Relaxed point defects in HfMgK2Te4 (P2/m)

Each is one defect in a periodic cell, named by the atoms that it adds and removes. Nearby atoms may have rearranged, and its site needn't be the most stable one. Unless it was free, the lattice is the bulk crystal's, which may come from another functional.

One Te vacancy (Hf6K12Mg6Te23, charge +2), loosely relaxed in r2SCAN+rVV10:
47
Lattice="-4.9818 0 -8.0499 0 -12.7651 0 -9.9493 0 8.033" pbc="T T T"
K -6.272 -10.605 -4.037
K -9.94 -8.539 -4
K -2.524 -8.517 -4.017
K -6.209 -6.385 -3.996
K -2.523 -4.255 -4.016
K -9.943 -4.229 -4.001
K -6.273 -2.168 -4.038
K -9.925 -0.002 -4.002
Te -12.566 -8.378 -1.675
Te -12.568 -4.399 -1.674
Te -4.798 -0.006 -1.738
Te -1.148 -10.653 -1.639
Te -5.049 -8.542 -1.552
Te -8.65 -6.382 -1.569
Te -1.258 -6.388 -1.604
Te -5.049 -4.232 -1.551
Te -1.145 -2.122 -1.64
Te -8.656 -10.748 -1.495
Te -8.653 -2.026 -1.491
Te -12.389 -0.006 -1.437
Hf -7.028 0 -0.274
Mg -11.387 -10.397 -0.205
Mg -11.39 -2.379 -0.203
Mg -3.668 -10.591 0.045
Hf -7.428 -8.498 0.002
Hf -0.032 -8.485 -0.004
Mg -3.755 -6.388 0.013
Hf -7.424 -4.267 0.004
Hf -0.033 -4.288 0
Mg -3.664 -2.179 0.041
Hf -0.068 -0.004 0.02
Mg -11.196 -6.386 0.068
Te -6.31 -10.725 1.6
Te -13.775 -10.617 1.584
Te -9.938 -8.668 1.559
Te -2.45 -8.489 1.588
Te -13.759 -6.387 1.602
Te -2.452 -4.282 1.588
Te -9.937 -4.101 1.559
Te -13.777 -2.155 1.585
Te -6.307 -2.042 1.598
Te -2.441 -0.001 1.587
Te -6.35 -6.385 1.672
K -8.909 -6.387 3.902
K -12.309 -0.005 3.852
K -8.613 -10.641 4.093
K -8.611 -2.134 4.093

One Te vacancy (Hf6K12Mg6Te23, charge +1, atomic moments summing to 0.6 μB), relaxed in r2SCAN+rVV10:
47
Lattice="-4.9818 0 -8.0499 0 -12.7651 0 -9.9493 0 8.033" pbc="T T T"
K -6.275 -10.606 -4.029
K -9.937 -8.548 -4.002
K -2.532 -8.51 -4.013
K -6.217 -6.386 -3.996
K -2.531 -4.259 -4.013
K -9.942 -4.221 -4.003
K -6.284 -2.169 -4.024
K -9.922 0 -3.998
Te -4.782 -0.007 -1.752
Te -12.567 -8.379 -1.675
Te -12.567 -4.399 -1.673
Te -1.152 -2.128 -1.652
Te -1.161 -10.646 -1.648
Te -5.032 -8.539 -1.567
Te -8.671 -6.376 -1.615
Te -1.262 -6.386 -1.609
Te -5.034 -4.238 -1.564
Te -8.655 -10.728 -1.496
Te -8.665 -2.041 -1.481
Te -12.392 -0.004 -1.448
Hf -7.042 -0.009 -0.264
Mg -11.363 -10.395 -0.215
Mg -11.371 -2.38 -0.212
Mg -3.696 -10.592 0.044
Hf -0.032 -8.483 -0.004
Hf -7.438 -8.437 0.005
Mg -3.77 -6.388 0.016
Hf -7.429 -4.324 0.011
Hf -0.03 -4.292 0
Mg -3.686 -2.18 0.037
Hf -0.072 -0.003 0.019
Mg -11.182 -6.384 0.062
Te -6.316 -10.721 1.608
Te -13.758 -10.617 1.587
Te -9.959 -8.654 1.582
Te -2.446 -8.498 1.587
Te -13.752 -6.387 1.606
Te -2.444 -4.274 1.585
Te -9.951 -4.111 1.581
Te -13.765 -2.158 1.59
Te -6.303 -2.061 1.603
Te -2.448 -0.001 1.592
Te -6.311 -6.383 1.705
K -8.889 -6.384 3.902
K -12.312 -0.007 3.853
K -8.608 -10.63 4.088
K -8.596 -2.142 4.087

One Hf vacancy (Hf5K12Mg6Te24, charge -4), relaxed in r2SCAN+rVV10:
47
Lattice="-4.9818 0 -8.0499 0 -12.7651 0 -9.9493 0 8.033" pbc="T T T"
Hf -4.983 -4.072 -8.045
K -6.188 -10.685 -4.1
K -6.188 -2.08 -4.097
K -2.492 -12.763 -4.025
K -2.49 -8.361 -4.023
K -6.182 -6.385 -4.026
K -2.495 -4.4 -4.029
Te -1.247 -10.525 -1.687
Te -1.251 -2.248 -1.694
Te -12.316 0 -1.701
Te -8.601 -10.627 -1.628
Te -12.475 -8.495 -1.639
Te -5.037 -8.515 -1.556
Te -8.652 -6.382 -1.639
Te -12.475 -4.27 -1.636
Te -5.037 -4.254 -1.558
Te -8.603 -2.138 -1.629
Te -5.067 0 -1.579
Te -1.136 -6.385 -1.544
Mg -11.361 -10.706 -0.04
Mg -3.574 -10.706 0.021
Hf -0.002 -8.69 -0.002
Hf -7.467 -8.527 -0.008
Mg -11.291 -6.382 0.016
Mg -3.645 -6.382 -0.032
Hf -7.467 -4.236 -0.008
Mg -11.363 -2.057 -0.037
Mg -3.576 -2.061 0.023
Hf -7.466 -0.001 -0.009
Te -9.896 -8.51 1.541
Te -13.798 -6.382 1.528
Te -9.897 -4.249 1.541
Te -6.333 -10.628 1.611
Te -2.459 -8.494 1.619
Te -6.281 -6.381 1.622
Te -2.459 -4.27 1.625
Te -6.331 -2.137 1.612
Te -9.868 0.001 1.56
Te -13.68 -10.516 1.677
Te -13.689 -2.231 1.672
Te -2.616 0 1.681
K -4.974 -8.543 4.015
K -8.75 -6.379 4.01
K -4.978 -4.222 4.017
K -4.975 0 4.015
K -8.745 -10.685 4.08
K -8.747 -2.08 4.082

One Hf vacancy (Hf5K12Mg6Te24, charge -3, atomic moments summing to 0.6 μB), relaxed in r2SCAN+rVV10:
47
Lattice="-4.9818 0 -8.0499 0 -12.7651 0 -9.9493 0 8.033" pbc="T T T"
Hf -4.981 -8.675 -8.04
K -6.189 -10.676 -4.08
K -6.192 -2.099 -4.077
K -6.169 -6.388 -4.024
K -2.498 -4.372 -4.028
K -2.492 0.001 -4.025
Te -12.313 -12.753 -1.681
Te -1.206 -10.553 -1.683
Te -1.223 -2.217 -1.693
Te -8.611 -10.63 -1.631
Te -12.473 -8.486 -1.637
Te -8.634 -6.384 -1.641
Te -1.144 -6.382 -1.553
Te -12.472 -4.264 -1.636
Te -5.035 -4.244 -1.553
Te -8.616 -2.132 -1.632
Te -5.053 -0.003 -1.574
Te -5.026 -8.527 -1.549
Mg -11.362 -10.673 -0.013
Mg -3.56 -10.687 -0.01
Hf -7.465 -8.514 -0.004
Mg -11.292 -6.38 0.012
Mg -3.643 -6.384 -0.029
Hf -7.47 -4.25 -0.012
Mg -11.374 -2.076 -0.007
Mg -3.573 -2.092 -0.004
Hf -7.467 0 -0.008
Te -9.899 -8.521 1.536
Te -13.79 -6.379 1.534
Te -9.909 -4.237 1.533
Te -9.881 -12.76 1.559
Te -6.318 -10.633 1.614
Te -2.463 -8.5 1.62
Te -6.301 -6.381 1.625
Te -2.461 -4.279 1.62
Te -6.322 -2.134 1.615
Te -13.712 -10.548 1.676
Te -13.726 -2.211 1.666
Te -2.619 -0.011 1.662
K -4.978 -8.532 4.017
K -12.436 -8.389 4.011
K -8.765 -6.377 4.008
K -4.975 -4.233 4.016
K -4.975 0 4.016
K -8.74 -10.665 4.06
K -8.745 -2.088 4.063
Hf -9.953 -4.087 8.023

One interstitial Te atom (Hf6K12Mg6Te25, charge -2), relaxed in r2SCAN+rVV10:
49
Lattice="-4.9818 0 -8.0499 0 -12.7651 0 -9.9493 0 8.033" pbc="T T T"
Te -4.099 -6.613 -6.325
Te -4.081 -1.915 -6.331
K -6.211 -10.634 -4.079
K -9.961 -12.723 -3.964
K -9.955 -8.562 -3.971
K -2.498 -8.469 -4.037
K -6.44 -6.359 -4.023
K -6.436 -2.156 -4.02
K -2.505 -0.034 -4.043
K -2.509 -4.23 -3.728
Te -1.323 -10.643 -1.664
Te -5.078 -8.485 -1.696
Te -5.078 -0.031 -1.697
Te -12.533 -12.598 -1.582
Te -8.605 -10.643 -1.639
Te -12.537 -8.687 -1.597
Te -1.14 -6.401 -1.599
Te -8.729 -6.301 -1.563
Te -4.987 -4.259 -1.616
Te -8.742 -2.218 -1.557
Te -1.125 -2.097 -1.594
Mg -11.315 -6.546 -0.279
Mg -11.349 -1.995 -0.247
Mg -3.872 -10.643 -0.077
Mg -3.631 -6.408 -0.05
Mg -3.623 -2.102 -0.056
Hf -0.135 -12.728 0.022
Mg -11.167 -10.646 0.046
Hf -7.437 -8.481 -0.028
Hf -0.137 -8.537 0.006
Hf -7.313 -4.255 0.041
Hf -7.442 -0.044 -0.032
Hf -14.625 -4.265 0.071
Te -11.696 -4.289 1.219
Te -9.941 -8.466 1.5
Te -6.085 -6.55 1.549
Te -2.385 -4.253 1.496
Te -6.079 -1.963 1.55
Te -9.945 -0.062 1.505
Te -2.569 -12.655 1.566
Te -13.758 -10.632 1.593
Te -6.377 -10.646 1.616
Te -2.576 -8.627 1.552
Te -8.858 -4.25 2.188
K -8.865 -10.647 3.937
K -5.098 -4.261 3.909
K -8.666 -6.788 4.066
K -8.643 -1.719 4.069
Te -7.79 -4.256 6.008

One interstitial K atom (Hf6K13Mg6Te24, charge +1), loosely relaxed in r2SCAN+rVV10:
49
Lattice="-4.9818 0 -8.0499 0 -12.7651 0 -9.9493 0 8.033" pbc="T T T"
Hf -4.997 -12.714 -8.017
Hf -5.001 -4.311 -8.015
K -9.914 -12.732 -4.031
K -6.283 -10.602 -4.037
K -9.971 -8.511 -4.018
K -6.279 -6.423 -4.035
K -9.915 -4.289 -4.03
K -6.263 -2.128 -4.026
K -2.776 -12.403 -3.889
K -2.773 -4.619 -3.892
Te -8.635 -10.627 -1.614
Te -1.165 -10.625 -1.608
Te -12.513 -8.513 -1.591
Te -5.009 -8.514 -1.604
Te -8.635 -6.395 -1.614
Te -1.166 -6.397 -1.609
Te -5.06 -4.248 -1.56
Te -8.638 -2.129 -1.62
Te -5.062 -0.01 -1.563
Te -12.477 -12.704 -1.527
Te -12.476 -4.326 -1.522
Te -1.161 -2.134 -1.519
Mg -11.168 -2.13 -0.138
Hf -7.447 -12.748 -0.008
Mg -11.181 -10.567 -0.013
Mg -3.754 -10.628 0.013
Hf -7.436 -8.511 -0.016
Hf -0.02 -8.51 0.004
Mg -11.18 -6.458 -0.01
Mg -3.755 -6.396 0.013
Hf -7.45 -4.272 -0.007
Mg -3.74 -2.128 0.029
Te -9.865 -12.694 1.543
Te -9.867 -4.325 1.548
Te -2.438 -12.754 1.576
Te -13.775 -10.593 1.601
Te -6.282 -10.633 1.616
Te -9.874 -8.511 1.579
Te -2.466 -8.51 1.56
Te -13.771 -6.432 1.602
Te -6.283 -6.389 1.615
Te -2.439 -4.268 1.58
Te -13.828 -2.128 1.594
Te -6.253 -2.126 1.588
K -11.184 -2.124 3.345
K -8.687 -10.635 4.028
K -12.388 -8.511 3.995
K -8.689 -6.39 4.028
K -8.284 -2.135 4.183

One interstitial Mg atom (Hf6K12Mg7Te24, charge +2), loosely relaxed in r2SCAN+rVV10:
49
Lattice="-4.9818 0 -8.0499 0 -12.7651 0 -9.9493 0 8.033" pbc="T T T"
K -9.946 -12.762 -4.031
K -6.235 -10.642 -4.03
K -9.945 -8.524 -4.031
K -6.248 -6.393 -4.012
K -6.246 -2.122 -4.012
K -2.538 -4.257 -3.788
Te -12.536 -12.714 -1.615
Te -8.631 -10.643 -1.632
Te -1.175 -10.636 -1.637
Te -12.536 -8.572 -1.61
Te -5.015 -8.521 -1.596
Te -8.583 -6.373 -1.644
Te -1.193 -6.433 -1.625
Te -12.521 -4.258 -1.602
Te -5.023 -4.259 -1.569
Te -8.584 -2.145 -1.645
Te -1.195 -2.084 -1.623
Te -5.016 0.001 -1.594
Mg -11.005 -6.678 -0.229
Mg -11.01 -1.837 -0.227
Hf -0.338 -4.257 -0.053
Hf -7.426 -12.74 -0.018
Hf -0.027 -12.698 -0.004
Mg -11.161 -10.643 -0.03
Mg -3.747 -10.641 0.005
Hf -0.025 -8.577 0.001
Hf -7.424 -8.543 -0.018
Mg -3.791 -6.443 0.021
Hf -7.358 -4.258 -0.028
Mg -3.794 -2.075 0.023
Mg -12.298 -4.259 1.017
Te -9.881 -12.743 1.562
Te -13.756 -10.641 1.606
Te -6.266 -10.641 1.608
Te -9.881 -8.539 1.56
Te -2.424 -8.509 1.569
Te -13.843 -6.377 1.643
Te -6.298 -6.397 1.623
Te -2.539 -4.255 1.611
Te -13.837 -2.135 1.64
Te -6.301 -2.119 1.625
Te -2.427 -0.007 1.569
Te -9.78 -4.261 1.677
K -12.439 -12.758 3.984
K -8.698 -10.64 3.974
K -12.438 -8.515 3.98
K -8.699 -6.462 4.036
K -5.018 -4.258 4.042
K -8.704 -2.058 4.036

One interstitial Mg atom (Hf6K12Mg7Te24, charge +1, atomic moments summing to 0.6 μB), loosely relaxed in r2SCAN+rVV10:
49
Lattice="-4.9818 0 -8.0499 0 -12.7651 0 -9.9493 0 8.033" pbc="T T T"
K -9.943 -12.76 -4.032
K -6.222 -10.64 -4.03
K -9.941 -8.526 -4.032
K -6.231 -6.397 -4.021
K -6.227 -2.115 -4.021
K -2.532 -4.274 -3.762
Te -1.205 -10.636 -1.668
Te -5.027 -12.762 -1.587
Te -12.521 -12.704 -1.64
Te -8.632 -10.643 -1.628
Te -12.517 -8.588 -1.637
Te -5.025 -8.519 -1.588
Te -8.597 -6.375 -1.638
Te -1.192 -6.428 -1.614
Te -12.487 -4.256 -1.607
Te -5.031 -4.26 -1.555
Te -8.592 -2.143 -1.641
Te -1.223 -2.074 -1.636
Mg -11.056 -6.674 -0.227
Mg -11.052 -1.848 -0.23
Hf -0.299 -4.228 -0.056
Hf -7.429 -12.741 -0.017
Hf -0.025 -12.674 -0.007
Mg -11.198 -10.643 -0.015
Mg -3.713 -10.638 -0.006
Hf -0.018 -8.631 0.001
Hf -7.426 -8.542 -0.015
Mg -3.73 -6.438 0.007
Hf -7.374 -4.26 -0.016
Mg -3.746 -2.075 0.015
Mg -12.343 -4.264 1.04
Te -9.886 -12.754 1.552
Te -2.442 -12.758 1.583
Te -13.742 -10.644 1.625
Te -6.268 -10.641 1.612
Te -9.883 -8.528 1.553
Te -2.439 -8.519 1.583
Te -13.816 -6.418 1.63
Te -6.294 -6.396 1.623
Te -2.521 -4.249 1.622
Te -13.809 -2.098 1.627
Te -6.301 -2.121 1.626
Te -9.799 -4.26 1.679
K -8.727 -10.642 3.965
K -12.441 -8.506 3.989
K -8.712 -6.455 4.046
K -5 -4.259 4.031
K -8.719 -2.065 4.045
K -12.443 -0.001 3.986

One interstitial Hf atom (Hf7K12Mg6Te24, charge +4), loosely relaxed in r2SCAN+rVV10:
49
Lattice="-4.9818 0 -8.0499 0 -12.7651 0 -9.9493 0 8.033" pbc="T T T"
K -6.23 -10.642 -4.012
K -9.945 -8.517 -4.026
K -6.228 -6.416 -3.981
K -6.235 -2.1 -3.981
K -9.949 -0.003 -4.022
K -2.484 -4.253 -3.725
Te -1.219 -10.64 -1.701
Te -12.567 -12.741 -1.607
Te -8.636 -10.642 -1.633
Te -12.561 -8.546 -1.606
Te -4.995 -8.517 -1.583
Te -8.566 -6.362 -1.639
Te -1.17 -6.449 -1.623
Te -12.563 -4.252 -1.586
Te -4.948 -4.259 -1.582
Te -8.568 -2.159 -1.64
Te -1.175 -2.064 -1.619
Te -4.996 -0.003 -1.582
Mg -10.925 -6.821 -0.207
Mg -10.927 -1.697 -0.211
Mg -11.167 -10.642 -0.063
Hf -7.237 -4.258 -0.096
Hf -0.472 -4.255 -0.07
Hf -7.413 -12.723 -0.025
Hf -0.095 -12.61 -0.035
Mg -3.785 -10.641 0.019
Hf -0.094 -8.669 -0.034
Hf -7.413 -8.557 -0.023
Mg -3.809 -6.466 0.055
Mg -3.812 -2.052 0.061
Hf -12.388 -4.257 0.989
Te -9.862 -12.692 1.589
Te -13.769 -10.639 1.591
Te -6.244 -10.641 1.612
Te -9.857 -8.59 1.593
Te -2.414 -8.502 1.579
Te -13.849 -6.414 1.617
Te -6.326 -6.377 1.63
Te -9.83 -4.267 1.598
Te -13.856 -2.105 1.626
Te -6.331 -2.14 1.633
Te -2.417 -0.01 1.58
Te -2.54 -4.258 1.663
K -12.451 -12.748 3.975
K -8.641 -10.643 4
K -12.447 -8.517 3.974
K -8.719 -6.491 4
K -4.991 -4.26 4.031
K -8.734 -2.029 3.994

One interstitial Hf atom (Hf7K12Mg6Te24, charge +3, atomic moments summing to 0.7 μB), relaxed in r2SCAN+rVV10:
49
Lattice="-4.9818 0 -8.0499 0 -12.7651 0 -9.9493 0 8.033" pbc="T T T"
K -6.216 -10.64 -4.004
K -9.936 -8.512 -4.023
K -6.232 -6.404 -3.993
K -9.941 -4.261 -4.035
K -6.241 -2.11 -3.991
K -9.94 -0.009 -4.021
K -2.516 -4.267 -3.706
Te -1.219 -10.64 -1.706
Te -12.55 -12.74 -1.623
Te -8.635 -10.641 -1.618
Te -12.545 -8.547 -1.625
Te -5.001 -8.516 -1.572
Te -1.215 -6.473 -1.633
Te -8.578 -6.351 -1.627
Te -12.52 -4.257 -1.647
Te -4.967 -4.257 -1.585
Te -8.577 -2.168 -1.628
Te -1.23 -2.036 -1.642
Te -5.002 -0.003 -1.572
Mg -10.946 -6.813 -0.183
Mg -10.94 -1.703 -0.189
Hf -7.238 -4.259 -0.079
Hf -0.382 -4.244 -0.095
Hf -7.411 -12.735 -0.018
Hf -0.085 -12.642 -0.045
Mg -11.187 -10.641 -0.048
Mg -3.755 -10.638 0.026
Hf -0.081 -8.652 -0.045
Hf -7.412 -8.545 -0.015
Mg -3.763 -6.452 0.051
Mg -3.771 -2.064 0.061
Hf -12.459 -4.254 0.979
Te -9.857 -12.679 1.603
Te -13.769 -10.641 1.58
Te -6.251 -10.64 1.618
Te -9.855 -8.602 1.604
Te -2.415 -8.507 1.593
Te -13.832 -6.477 1.611
Te -6.323 -6.378 1.643
Te -9.857 -4.262 1.575
Te -6.328 -2.137 1.646
Te -13.856 -2.041 1.614
Te -2.421 0.001 1.592
Te -2.523 -4.258 1.651
K -12.454 -12.726 3.974
K -8.653 -10.643 4.006
K -12.45 -8.552 3.979
K -8.745 -6.482 4.005
K -8.751 -2.037 4.003

Te in place of one K atom (Hf6K11Mg6Te25, charge +1), loosely relaxed in r2SCAN+rVV10:
48
Lattice="-4.9818 0 -8.0499 0 -12.7651 0 -9.9493 0 8.033" pbc="T T T"
Te -4.05 -10.725 -6.365
K -2.565 -8.586 -4.077
K -2.541 -4.278 -4.055
K -6.255 -2.037 -4.066
K -9.86 -12.715 -4.036
K -9.866 -8.472 -3.994
K -6.137 -6.449 -4.008
K -9.89 -4.193 -3.957
K -2.502 -0.013 -4.038
Te -6.632 -11.384 -3.491
Te -1.133 -10.615 -1.688
Te -1.166 -2.22 -1.678
Te -8.482 -10.542 -1.556
Te -12.514 -8.526 -1.605
Te -1.22 -6.397 -1.625
Te -8.571 -6.336 -1.601
Te -12.482 -4.289 -1.628
Te -5.048 -4.231 -1.577
Te -8.589 -2.043 -1.575
Te -12.491 -0.036 -1.638
Te -4.949 -12.573 -1.479
Te -4.986 -8.428 -1.523
Mg -11.184 -6.396 -0.055
Mg -3.657 -10.419 0.029
Hf -0.037 -8.517 -0.01
Mg -3.691 -6.373 0.047
Hf -7.504 -4.227 -0.002
Mg -3.623 -2.425 0.02
Mg -11.233 -2.17 -0.023
Mg -11.58 -10.678 0.089
Hf -7.271 -8.369 0.115
Hf -7.499 -0.026 0.174
Te -2.633 -0.059 1.221
Te -9.888 -8.631 1.379
Te -9.951 -12.731 1.544
Te -2.385 -8.502 1.642
Te -13.698 -6.414 1.56
Te -9.927 -4.256 1.56
Te -13.797 -2.119 1.568
Te -6.249 -2.105 1.632
Te -6.233 -10.588 1.671
Te -6.275 -6.265 1.723
Te -2.353 -4.33 1.654
K -8.676 -10.624 3.986
K -8.805 -6.456 3.972
K -8.711 -2.155 3.973
Hf -9.955 -0.028 7.932
Hf -9.922 -4.294 7.994

Te in place of one K atom (Hf6K11Mg6Te25, charge +3), relaxed in r2SCAN+rVV10:
48
Lattice="-4.9818 0 -8.0499 0 -12.7651 0 -9.9493 0 8.033" pbc="T T T"
Hf -4.958 -8.482 -8.006
Te -3.95 -10.621 -6.196
Te -6.235 -10.641 -4.019
K -6.204 -6.398 -4.016
K -6.23 -2.127 -4.047
Te -8.477 -10.648 -1.88
Te -5.082 -12.631 -1.786
Te -5.08 -8.68 -1.754
Te -8.682 -6.396 -1.697
Te -5.055 -4.245 -1.672
Te -8.682 -2.135 -1.697
Te -12.553 -4.248 -1.624
Te -12.509 -12.738 -1.523
Te -1.156 -10.627 -1.53
Te -12.512 -8.536 -1.502
Te -1.229 -6.403 -1.477
Te -1.238 -2.073 -1.446
Hf -7.499 -8.506 -0.051
Hf -7.562 -4.27 -0.128
Hf -7.476 -0.029 -0.059
Hf -14.872 -12.756 0.024
Mg -11.24 -10.635 0.006
Mg -3.726 -10.638 -0.006
Mg -11.203 -6.331 -0.013
Mg -3.731 -6.126 -0.016
Mg -3.73 -2.414 0.015
Mg -11.188 -2.18 -0.024
Hf -14.832 -4.238 0.097
Te -9.882 -12.727 1.451
Te -6.299 -10.648 1.514
Te -9.881 -8.546 1.471
Te -6.235 -6.424 1.452
Te -6.232 -2.104 1.464
Te -9.847 -4.26 1.587
Te -13.703 -6.374 1.665
Te -2.405 -4.281 1.668
Te -13.701 -2.112 1.665
Te -2.366 -12.589 1.755
Te -2.382 -8.641 1.761
K -8.705 -10.637 4.006
K -12.343 -8.483 4.048
K -5.077 -8.502 3.977
K -8.706 -6.44 4.01
K -5.039 -4.271 3.954
K -8.722 -2.07 4.001
K -12.331 -0.004 4.039
K -5.062 -0.028 3.969
K -12.372 -4.234 4.073

Te in place of one K atom (Hf6K11Mg6Te25, charge -1), loosely relaxed in r2SCAN+rVV10:
48
Lattice="-4.9818 0 -8.0499 0 -12.7651 0 -9.9493 0 8.033" pbc="T T T"
K -2.698 -8.553 -4.05
K -9.655 -12.659 -4.037
K -2.771 -12.68 -4.024
Te -6.2 -12.085 -4.011
K -9.754 -8.53 -4.014
K -6.222 -6.472 -4.03
K -9.928 -4.202 -3.981
K -6.223 -2.482 -4.049
Te -12.409 -12.734 -1.67
Te -1.168 -10.574 -1.729
Te -12.429 -8.435 -1.66
Te -1.196 -6.361 -1.709
Te -1.201 -2.088 -1.683
Te -5.112 -8.494 -1.551
Te -8.626 -6.326 -1.565
Te -12.478 -4.214 -1.624
Te -8.579 -2.074 -1.554
Te -8.63 -10.569 -1.476
Te -5.023 -4.302 -1.541
Te -4.996 -12.65 -1.327
Mg -11.196 -10.542 -0.024
Mg -3.718 -10.44 -0.006
Mg -3.736 -6.458 -0.008
Mg -11.194 -6.346 -0.017
Mg -3.732 -2.215 -0.011
Mg -11.197 -2.102 -0.022
Hf -7.561 -12.679 0.123
Hf -7.476 -8.479 0.094
Hf -7.445 -4.213 0.072
Te -2.458 -12.657 1.33
Te -13.763 -10.58 1.446
Te -2.349 -8.492 1.54
Te -13.769 -6.336 1.534
Te -2.447 -4.306 1.514
Te -13.801 -2.092 1.513
Te -9.987 -12.726 1.645
Te -9.97 -8.439 1.63
Te -9.917 -4.206 1.58
Te -6.294 -10.565 1.718
Te -6.274 -6.332 1.7
Te -6.257 -2.083 1.673
K -8.706 -10.575 4.013
K -8.712 -6.344 4.006
K -12.46 -4.22 3.955
K -8.706 -2.075 4.007
Hf -9.861 -12.699 7.911
Hf -9.929 -8.502 7.936
Hf -9.967 -4.237 7.937

Te in place of one K atom (Hf6K11Mg6Te25, charge +2, atomic moments summing to 0.6 μB), loosely relaxed in r2SCAN+rVV10:
48
Lattice="-4.9818 0 -8.0499 0 -12.7651 0 -9.9493 0 8.033" pbc="T T T"
K -9.89 -12.737 -4.074
Te -6.323 -10.67 -4.118
K -6.237 -2.139 -4.052
K -2.533 -12.741 -3.977
K -2.533 -8.536 -3.971
K -6.208 -6.425 -4.019
Te -5.186 -12.602 -1.754
Te -5.135 -8.649 -1.667
Te -5.066 -4.255 -1.672
Te -8.683 -10.62 -1.62
Te -1.148 -10.642 -1.581
Te -12.442 -8.498 -1.617
Te -8.663 -6.38 -1.648
Te -12.55 -4.251 -1.621
Te -8.669 -2.128 -1.647
Te -12.434 -0.018 -1.63
Te -1.238 -6.429 -1.509
Te -1.259 -2.053 -1.46
Hf -14.749 -12.731 -0.059
Hf -14.799 -8.522 -0.062
Mg -3.785 -6.212 -0.057
Hf -7.53 -4.256 -0.059
Hf -7.549 -12.747 0.015
Mg -11.204 -10.632 -0.012
Mg -3.742 -10.629 -0.023
Hf -7.548 -8.506 0.033
Mg -11.198 -6.34 -0.012
Hf -14.863 -4.254 0.048
Mg -3.761 -2.407 -0.006
Mg -11.183 -2.176 -0.017
Te -6.245 -6.4 1.535
Te -6.216 -2.08 1.518
Te -13.679 -10.627 1.602
Te -6.29 -10.639 1.586
Te -9.93 -8.5 1.567
Te -13.713 -6.38 1.627
Te -9.865 -4.255 1.588
Te -2.433 -4.312 1.63
Te -13.715 -2.125 1.625
Te -9.932 -0.003 1.557
Te -2.258 -12.562 1.72
Te -2.289 -8.675 1.707
K -8.705 -10.634 4.001
K -4.925 -8.519 3.972
K -8.72 -6.409 4.012
K -5.026 -4.252 3.99
K -8.728 -2.097 4.004
K -12.38 -4.242 4.058

Te in place of one Mg atom (Hf6K12Mg5Te25, charge +2), loosely relaxed in r2SCAN+rVV10:
48
Lattice="-4.9818 0 -8.0499 0 -12.7651 0 -9.9493 0 8.033" pbc="T T T"
Hf -4.977 -4.252 -8.017
K -2.517 -4.257 -4.063
K -6.221 -10.639 -4.034
K -9.939 -8.502 -4.033
K -2.508 -8.498 -4.04
K -6.219 -6.357 -4.035
K -9.929 -4.253 -4.008
K -6.224 -2.156 -4.034
K -9.937 -0.016 -4.033
K -2.506 -0.013 -4.039
Te -1.184 -6.377 -1.655
Te -1.18 -2.136 -1.657
Te -5.025 -12.758 -1.594
Te -8.611 -10.644 -1.57
Te -1.193 -10.641 -1.649
Te -12.518 -8.465 -1.6
Te -5.02 -8.522 -1.595
Te -8.624 -6.394 -1.613
Te -12.505 -4.26 -1.612
Te -5.026 -4.256 -1.573
Te -8.624 -2.118 -1.611
Te -12.517 -0.062 -1.601
Hf -7.471 -4.257 -0.054
Te -11.197 -10.641 -0.022
Mg -3.73 -10.64 -0.01
Hf -7.342 -8.467 0.011
Hf -0.119 -8.459 -0.034
Mg -3.734 -6.355 -0.008
Mg -11.198 -6.314 -0.023
Mg -11.201 -2.204 -0.019
Mg -3.73 -2.158 -0.01
Hf -7.342 -0.052 0.012
Hf -0.12 -0.048 -0.034
Te -13.782 -10.641 1.53
Te -2.438 -12.755 1.574
Te -6.271 -10.645 1.628
Te -9.881 -8.454 1.558
Te -2.439 -8.521 1.576
Te -13.767 -6.395 1.576
Te -6.287 -6.374 1.632
Te -9.89 -4.259 1.569
Te -2.441 -4.258 1.557
Te -13.769 -2.115 1.579
Te -6.284 -2.133 1.629
Te -9.876 -0.051 1.555
K -8.708 -10.643 4.004
K -8.709 -6.339 4.008
K -8.708 -2.18 3.998

Te in place of one Hf atom (Hf5K12Mg6Te25, charge -1, atomic moments summing to 0.6 μB), relaxed in r2SCAN+rVV10:
48
Lattice="-4.9818 0 -8.0499 0 -12.7651 0 -9.9493 0 8.033" pbc="T T T"
K -6.225 -10.631 -4.058
K -6.225 -2.138 -4.06
K -2.493 -8.498 -4.027
K -6.198 -6.389 -4.034
K -2.493 -4.273 -4.031
K -2.494 -0.002 -4.03
Te -1.235 -6.393 -1.678
Te -8.657 -10.639 -1.624
Te -1.209 -10.528 -1.616
Te -12.479 -8.478 -1.617
Te -5.043 -8.517 -1.581
Te -8.63 -6.388 -1.633
Te -12.476 -4.296 -1.621
Te -5.05 -4.258 -1.584
Te -1.211 -2.256 -1.63
Te -8.653 -2.132 -1.626
Te -12.377 -0.004 -1.615
Te -5.063 -0.006 -1.604
Mg -11.234 -10.619 0
Mg -3.709 -10.623 -0.019
Hf -7.47 -8.516 -0.014
Hf -0.006 -8.392 -0.001
Mg -11.195 -6.387 -0.035
Mg -3.738 -6.385 0.009
Hf -7.466 -4.255 -0.011
Mg -11.226 -2.152 -0.007
Mg -3.702 -2.152 -0.025
Hf -7.468 -0.003 -0.012
Te -0.002 -0.001 -0.004
Te -6.281 -10.639 1.6
Te -13.724 -10.513 1.605
Te -9.887 -8.514 1.56
Te -2.458 -8.477 1.596
Te -6.303 -6.383 1.605
Te -9.891 -4.256 1.556
Te -2.456 -4.293 1.593
Te -13.727 -2.243 1.59
Te -6.278 -2.134 1.599
Te -9.872 -0.003 1.578
Te -2.557 -0.004 1.592
Te -13.698 -6.379 1.653
K -8.712 -10.635 4.036
K -4.981 -8.505 4.013
K -8.736 -6.385 4.008
K -4.973 -4.267 4.012
K -8.709 -2.141 4.033
K -4.977 -0.003 4.012
Hf -9.948 -4.38 8.027
